Relaxed surfaces of CaMnSi (P4/nmm)

Miller indices refer to the conventional cell with roughly a = 4.2 Å, c = 7.1 Å. A slab's termination, or an adsorbate's site, needn't be the most stable one. Unless it was free, the lattice is the bulk crystal's, which may come from another functional.

A (001) slab (4 Ca, 4 Mn and 4 Si atoms), relaxed in r2SCAN+rVV10:
12
Lattice="4.1818 0 0 0 4.1818 0 0 0 26.742" pbc="T T F"
Ca 3.136 3.136 7.523
Si 1.045 1.045 8.392
Mn 3.136 1.045 9.858
Mn 1.045 3.136 9.858
Si 3.136 3.136 11.329
Ca 1.045 1.045 12.197
Ca 3.136 3.136 14.545
Si 1.045 1.045 15.413
Mn 3.136 1.045 16.884
Mn 1.045 3.136 16.884
Si 3.136 3.136 18.35
Ca 1.045 1.045 19.219

A (110) slab (16 Ca, 16 Mn and 16 Si atoms), relaxed in r2SCAN+rVV10:
48
Lattice="5.9139 0 0 0 14.0697 0 0 0 26.8479" pbc="T T F"
Mn 1.478 7.035 7.681
Mn 4.435 7.035 7.679
Ca -0.001 1.823 8.8
Si 5.913 5.354 8.807
Si 2.958 8.716 8.807
Ca 2.958 12.247 8.8
Ca 2.956 4.379 8.936
Ca 0.001 9.69 8.936
Si 2.956 1.372 9.234
Si 0.001 12.698 9.234
Mn 1.478 7.035 10.305
Mn 4.435 7.035 10.304
Mn 1.478 0 10.721
Mn 4.435 0 10.721
Ca 0 4.582 11.794
Si 2.957 5.553 11.765
Si 0 8.517 11.765
Ca 2.957 9.487 11.794
Ca 2.957 2.322 12.078
Ca 0 11.748 12.078
Si 0 1.471 12.161
Si 2.957 12.599 12.161
Mn 1.478 7.035 13.227
Mn 4.435 7.035 13.227
Mn 1.478 0 13.621
Mn 4.435 0 13.621
Si 0 5.564 14.687
Si 2.957 8.506 14.687
Ca 2.957 4.713 14.769
Ca 0 9.357 14.769
Si 2.957 1.482 15.083
Ca 0 2.453 15.054
Ca 2.957 11.617 15.054
Si 0 12.588 15.083
Mn 1.478 7.035 16.127
Mn 4.435 7.035 16.127
Mn 1.478 0 16.543
Mn 4.435 0 16.543
Si 2.958 5.663 17.614
Si 5.913 8.407 17.614
Ca 2.958 2.655 17.912
Ca 5.913 11.414 17.912
Si 0.001 1.681 18.041
Ca 0.001 5.212 18.048
Ca 2.956 8.858 18.048
Si 2.956 12.389 18.041
Mn 1.478 0 19.169
Mn 4.435 0 19.167

A (103) slab (24 Ca, 24 Mn and 24 Si atoms, net moment 0.4 μB), relaxed in r2SCAN+rVV10 with the first 36 atoms held:
72
Lattice="4.1818 0 0 0 28.7663 0 0 0 30.8882" pbc="T T F"
Mn 1.045 4.353 12.887
Ca 3.136 9.146 12.886
Mn 1.045 18.736 12.887
Ca 3.136 23.529 12.886
Si 1.045 6.898 13.152
Si 1.045 21.281 13.152
Si 3.136 14.367 13.646
Si 3.136 28.75 13.646
Mn 3.136 2.529 13.91
Ca 1.045 12.118 13.911
Mn 3.136 16.912 13.91
Ca 1.045 26.501 13.911
Mn 1.045 0.705 14.933
Ca 3.136 5.499 14.932
Mn 1.045 15.088 14.933
Ca 3.136 19.882 14.932
Si 1.045 3.25 15.197
Si 1.045 17.634 15.197
Si 3.136 10.719 15.691
Si 3.136 25.102 15.691
Ca 1.045 8.471 15.957
Mn 3.136 13.265 15.955
Ca 1.045 22.854 15.957
Mn 3.136 27.648 15.955
Ca 3.136 1.851 16.977
Mn 1.045 11.441 16.978
Ca 3.136 16.235 16.977
Mn 1.045 25.824 16.978
Si 1.045 13.986 17.242
Si 1.045 28.369 17.242
Si 3.136 7.072 17.737
Si 3.136 21.455 17.737
Ca 1.045 4.823 18.002
Mn 3.136 9.617 18.001
Ca 1.045 19.207 18.002
Mn 3.136 24 18.001
Ca 1.045 22.986 7.77
Si 3.136 25.346 7.783
Mn 1.045 25.724 8.848
Si 3.136 21.582 9.557
Ca 1.045 5.064 9.84
Ca 1.045 19.359 9.82
Si 3.136 7.466 9.861
Mn 3.136 24.083 9.925
Ca 3.136 27.101 10.666
Mn 1.045 22.33 10.84
Mn 1.045 7.849 10.903
Si 1.045 24.874 11.161
Si 3.136 3.637 11.619
Si 3.136 17.996 11.613
Ca 1.045 1.408 11.82
Ca 1.045 15.742 11.865
Mn 3.136 20.532 11.872
Mn 3.136 6.131 11.963
Mn 1.045 7.839 18.925
Mn 1.045 22.204 19.016
Ca 3.136 26.994 19.023
Ca 3.136 12.562 19.068
Si 1.045 10.333 19.269
Si 1.045 24.74 19.275
Si 3.136 17.862 19.727
Mn 3.136 6.121 19.985
Mn 3.136 20.406 20.048
Ca 1.045 15.635 20.222
Si 1.045 6.503 21.027
Ca 3.136 8.905 21.049
Mn 1.045 18.653 20.963
Ca 3.136 23.377 21.068
Si 1.045 21.154 21.331
Mn 3.136 17.012 22.04
Si 1.045 17.39 23.105
Ca 3.136 19.75 23.119

A (201) slab (12 Ca, 12 Mn and 12 Si atoms), relaxed in r2SCAN+rVV10:
36
Lattice="4.1818 0 0 0 14.678 0 0 0 26.3766" pbc="T T F"
Ca 1.045 12.442 7.556
Si 3.136 6.134 7.798
Mn 1.045 7.004 8.384
Mn 3.136 14.521 8.504
Si 1.045 1.079 8.729
Ca 3.136 9.253 8.717
Ca 1.045 4.125 9.213
Si 3.136 12.333 9.729
Mn 3.136 6.495 10.278
Mn 1.045 13.778 10.259
Si 1.045 7.923 10.648
Ca 3.136 1.45 10.957
Ca 1.045 10.919 11.47
Si 3.136 4.446 11.741
Mn 1.045 5.846 12.157
Mn 3.136 13.207 12.174
Si 1.045 14.6 12.662
Ca 3.136 8.091 12.894
Ca 1.045 3.013 13.481
Si 3.136 11.182 13.713
Mn 3.136 5.258 14.217
Mn 1.045 12.575 14.201
Si 1.045 6.658 14.633
Ca 3.136 0.185 14.905
Ca 1.045 9.654 15.417
Si 3.136 3.181 15.727
Mn 1.045 4.609 16.096
Mn 3.136 12.004 16.116
Si 1.045 13.449 16.646
Ca 3.136 6.979 17.162
Si 3.136 10.025 17.645
Ca 1.045 1.851 17.658
Mn 1.045 11.261 17.871
Mn 3.136 4.1 17.991
Si 1.045 4.97 18.576
Ca 3.136 13.34 18.819

A (113) slab (24 Ca, 24 Mn and 24 Si atoms), relaxed in r2SCAN+rVV10:
72
Lattice="5.9139 0 0 0 22.6435 0 0 0 26.0419" pbc="T T F"
Ca 0 1.63 7.659
Ca 2.957 12.952 7.659
Si 2.957 2.225 8.204
Si 0 13.547 8.204
Mn 1.583 4.286 8.537
Mn 4.331 4.286 8.537
Mn 1.374 15.608 8.537
Mn 4.54 15.608 8.537
Si 2.957 6.329 8.757
Si 0 17.651 8.757
Ca 0 6.854 9.239
Ca 2.957 18.176 9.239
Ca 0 10.81 9.388
Ca 2.957 22.132 9.388
Si 0 0.037 10.151
Si 2.957 11.359 10.151
Mn 1.504 2.051 10.329
Mn 4.41 2.051 10.329
Mn 1.453 13.373 10.329
Mn 4.461 13.373 10.329
Si 0 4.09 10.506
Si 2.957 15.411 10.506
Ca 2.957 8.447 10.982
Ca 0 19.769 10.982
Ca 2.957 4.67 11.287
Ca 0 15.992 11.287
Si 0 8.974 11.776
Si 2.957 20.296 11.776
Mn 1.465 11.038 12.18
Mn 4.449 11.038 12.18
Mn 1.492 22.36 12.18
Mn 4.422 22.36 12.18
Si 2.957 1.784 12.402
Si 0 13.106 12.402
Ca 0 6.166 12.977
Ca 2.957 17.487 12.977
Ca 0 2.314 13.065
Ca 2.957 13.636 13.065
Si 2.957 6.695 13.639
Si 0 18.017 13.639
Mn 1.492 8.764 13.862
Mn 4.422 8.764 13.862
Mn 1.465 20.085 13.862
Mn 4.449 20.085 13.862
Si 2.957 10.828 14.266
Si 0 22.149 14.266
Ca 2.957 3.81 14.755
Ca 0 15.132 14.755
Ca 2.957 0.032 15.06
Ca 0 11.354 15.06
Si 0 4.39 15.536
Si 2.957 15.712 15.536
Mn 1.504 6.429 15.713
Mn 4.41 6.429 15.713
Mn 1.453 17.751 15.713
Mn 4.461 17.751 15.713
Si 0 8.443 15.891
Si 2.957 19.764 15.891
Ca 2.957 8.991 16.654
Ca 0 20.313 16.654
Ca 0 1.625 16.803
Ca 2.957 12.947 16.803
Si 2.957 2.15 17.285
Si 0 13.472 17.285
Mn 1.583 4.194 17.505
Mn 4.331 4.194 17.505
Mn 1.374 15.515 17.505
Mn 4.54 15.515 17.505
Si 2.957 6.254 17.838
Si 0 17.576 17.838
Ca 0 6.85 18.383
Ca 2.957 18.172 18.383

A (101) slab (12 Ca, 12 Mn and 12 Si atoms), relaxed in r2SCAN+rVV10:
36
Lattice="4.1818 0 0 0 16.3678 0 0 0 25.5143" pbc="T T F"
Si 3.136 3.609 7.738
Si 3.136 11.793 7.738
Mn 1.045 4.376 8.492
Mn 1.045 12.56 8.492
Ca 1.045 1.451 8.767
Ca 1.045 9.635 8.767
Ca 3.136 6.401 9.366
Ca 3.136 14.585 9.366
Mn 3.136 3.414 10.239
Mn 3.136 11.598 10.239
Si 1.045 4.674 10.925
Si 1.045 12.858 10.925
Si 3.136 1.043 11.059
Si 3.136 9.227 11.059
Mn 1.045 2.314 11.881
Mn 1.045 10.498 11.881
Ca 1.045 7.404 12.329
Ca 1.045 15.588 12.329
Ca 3.136 4.327 13.185
Ca 3.136 12.511 13.185
Mn 3.136 1.233 13.633
Mn 3.136 9.417 13.633
Si 1.045 2.504 14.455
Si 1.045 10.688 14.455
Si 3.136 7.057 14.589
Si 3.136 15.241 14.589
Mn 1.045 0.133 15.275
Mn 1.045 8.317 15.275
Ca 1.045 5.33 16.148
Ca 1.045 13.514 16.148
Ca 3.136 2.096 16.748
Ca 3.136 10.28 16.748
Mn 3.136 7.355 17.022
Mn 3.136 15.539 17.022
Si 1.045 8.122 17.776
Si 1.045 16.306 17.776

A (102) slab (16 Ca, 16 Mn and 16 Si atoms, net moment 0.2 μB), relaxed in r2SCAN+rVV10 with the first 24 atoms held:
48
Lattice="4.1818 0 0 0 21.8576 0 0 0 29.3912" pbc="T T F"
Mn 3.136 3.728 12.677
Mn 3.136 14.657 12.677
Si 3.136 1.178 12.894
Si 3.136 12.107 12.894
Ca 3.136 6.837 13.124
Ca 3.136 17.766 13.124
Ca 1.045 9.948 13.575
Ca 1.045 20.877 13.575
Si 1.045 4.678 13.806
Si 1.045 15.607 13.806
Mn 1.045 2.128 14.023
Mn 1.045 13.057 14.023
Mn 3.136 0.528 15.369
Mn 3.136 11.457 15.369
Si 3.136 8.907 15.585
Si 3.136 19.836 15.585
Ca 3.136 3.637 15.816
Ca 3.136 14.565 15.816
Ca 1.045 6.748 16.267
Ca 1.045 17.677 16.267
Si 1.045 1.478 16.498
Si 1.045 12.406 16.498
Mn 1.045 9.857 16.714
Mn 1.045 20.785 16.714
Si 3.136 18.626 7.779
Ca 1.045 16.29 8.196
Mn 1.045 19.188 8.748
Mn 3.136 17.764 10.114
Si 3.136 15.238 10.206
Ca 3.136 20.879 10.296
Si 3.136 4.774 10.438
Ca 1.045 2.324 10.792
Ca 1.045 13.09 10.879
Si 1.045 18.771 11.176
Mn 1.045 16.207 11.335
Mn 1.045 5.253 11.426
Mn 3.136 8.332 17.965
Mn 3.136 19.236 18.056
Si 3.136 16.671 18.216
Ca 3.136 0.495 18.512
Ca 3.136 11.261 18.599
Si 1.045 8.811 18.954
Ca 1.045 14.564 19.096
Si 1.045 20.204 19.185
Mn 1.045 17.678 19.277
Mn 3.136 16.254 20.643
Ca 3.136 19.152 21.195
Si 1.045 16.816 21.612

A (100) slab (12 Ca, 12 Mn and 12 Si atoms), relaxed in r2SCAN+rVV10:
36
Lattice="4.1818 0 0 0 14.0697 0 0 0 25.4745" pbc="T T F"
Ca 1.045 2.339 7.508
Ca 1.045 9.374 7.508
Si 1.045 5.456 7.618
Si 1.045 12.49 7.618
Mn 3.136 6.779 7.692
Mn 3.136 13.814 7.692
Si 3.136 1.475 9.542
Si 3.136 8.51 9.542
Mn 1.045 7.009 9.599
Mn 1.045 14.044 9.599
Ca 3.136 4.58 9.673
Ca 3.136 11.615 9.673
Ca 1.045 2.328 11.684
Si 1.045 5.56 11.729
Mn 3.136 7.026 11.67
Ca 1.045 9.363 11.684
Si 1.045 12.595 11.729
Mn 3.136 14.06 11.67
Si 3.136 1.475 13.745
Si 3.136 8.51 13.745
Mn 1.045 0.009 13.805
Ca 3.136 4.707 13.791
Mn 1.045 7.044 13.805
Ca 3.136 11.742 13.791
Ca 1.045 2.455 15.801
Ca 1.045 9.49 15.801
Mn 3.136 0.026 15.875
Si 1.045 5.559 15.933
Mn 3.136 7.061 15.875
Si 1.045 12.594 15.933
Mn 1.045 0.256 17.782
Mn 1.045 7.291 17.782
Si 3.136 1.579 17.857
Si 3.136 8.614 17.857
Ca 3.136 4.696 17.966
Ca 3.136 11.731 17.966

A (203) slab (16 Ca, 16 Mn and 16 Si atoms, net moment 0.3 μB), relaxed in r2SCAN+rVV10 with the first 20 atoms held:
48
Lattice="4.1818 0 0 0 18.8505 0 0 0 29.4685" pbc="T T F"
Si 3.136 2.062 12.192
Si 1.045 5.656 12.595
Ca 1.045 0.023 13.175
Mn 1.045 3.163 13.174
Mn 3.136 12.589 13.174
Ca 3.136 15.729 13.173
Si 3.136 10.096 13.752
Si 1.045 13.69 14.156
Mn 3.136 1.772 14.734
Ca 3.136 4.913 14.733
Ca 1.045 8.056 14.735
Mn 1.045 11.197 14.734
Si 3.136 18.13 15.313
Si 1.045 2.873 15.716
Mn 1.045 0.38 16.295
Mn 3.136 9.806 16.295
Ca 3.136 12.946 16.294
Ca 1.045 16.09 16.296
Si 3.136 7.313 16.874
Si 1.045 10.907 17.277
Si 3.136 15.863 7.76
Ca 1.045 13.593 8.502
Mn 1.045 16.544 8.64
Si 3.136 5.188 9.302
Ca 3.136 18.431 9.927
Ca 1.045 2.869 9.974
Mn 1.045 5.824 10.161
Mn 3.136 15.34 10.19
Si 3.136 12.872 10.656
Si 1.045 16.478 11.101
Ca 3.136 7.637 11.493
Ca 1.045 10.853 11.567
Mn 1.045 13.974 11.626
Mn 3.136 4.53 11.719
Mn 1.045 8.439 17.749
Mn 3.136 17.846 17.843
Ca 3.136 2.116 17.901
Ca 1.045 5.332 17.976
Si 3.136 15.342 18.368
Si 1.045 0.097 18.813
Mn 3.136 7.145 19.307
Mn 1.045 16.48 19.278
Ca 3.136 10.1 19.494
Ca 1.045 13.389 19.542
Si 1.045 7.781 20.167
Mn 3.136 15.276 20.828
Ca 3.136 18.227 20.966
Si 1.045 15.956 21.709

A (113) slab (24 Ca, 24 Mn and 24 Si atoms), relaxed in r2SCAN+rVV10 with the first 32 atoms held:
72
Lattice="5.9139 0 0 0 22.6435 0 0 0 27.8792" pbc="T T F"
Si 0 4.613 11.865
Si 2.957 15.935 11.865
Mn 1.478 6.688 12.102
Mn 4.435 6.688 12.102
Mn 1.478 18.01 12.102
Mn 4.435 18.01 12.102
Si 0 8.763 12.34
Si 2.957 20.085 12.34
Ca 0 1.757 13.022
Ca 2.957 9.303 13.02
Ca 2.957 13.078 13.022
Ca 0 20.624 13.02
Si 2.957 2.296 13.702
Si 0 13.618 13.702
Mn 1.478 4.371 13.94
Mn 4.435 4.371 13.94
Mn 1.478 15.693 13.94
Mn 4.435 15.693 13.94
Si 2.957 6.446 14.177
Si 0 17.768 14.177
Ca 0 6.986 14.857
Ca 0 10.761 14.859
Ca 2.957 18.308 14.857
Ca 2.957 22.083 14.859
Si 2.957 11.301 15.54
Si 0 22.623 15.54
Mn 1.478 2.054 15.777
Mn 4.435 2.054 15.777
Mn 1.478 13.376 15.777
Mn 4.435 13.376 15.777
Si 0 4.129 16.014
Si 2.957 15.451 16.014
Ca 0 19.899 7.603
Si 2.957 20.456 8.164
Mn 1.596 22.541 8.521
Mn 4.318 22.541 8.521
Si 2.957 1.947 8.793
Ca 0 2.464 9.286
Ca 2.957 17.636 9.348
Ca 0 6.452 9.431
Si 2.957 6.996 10.044
Si 0 18.225 10.046
Mn 1.573 9.043 10.35
Mn 4.341 9.043 10.35
Mn 1.501 20.27 10.272
Mn 4.413 20.27 10.272
Si 0 22.319 10.469
Si 2.957 11.079 10.628
Ca 2.957 4.08 11.044
Ca 0 11.564 11.166
Ca 0 15.431 11.189
Ca 2.957 0.279 11.296
Ca 0 19.785 16.583
Ca 2.957 4.633 16.69
Ca 2.957 8.5 16.713
Ca 0 15.985 16.836
Si 0 8.985 17.251
Si 2.957 20.389 17.41
Mn 1.384 11.021 17.529
Mn 4.53 11.021 17.529
Mn 1.456 22.437 17.607
Mn 4.458 22.437 17.607
Si 2.957 1.839 17.833
Si 0 13.068 17.835
Ca 2.957 13.612 18.448
Ca 0 2.428 18.531
Ca 2.957 17.6 18.594
Si 0 18.117 19.086
Mn 1.361 20.167 19.358
Mn 4.553 20.167 19.358
Si 0 22.251 19.715
Ca 2.957 0.165 20.276
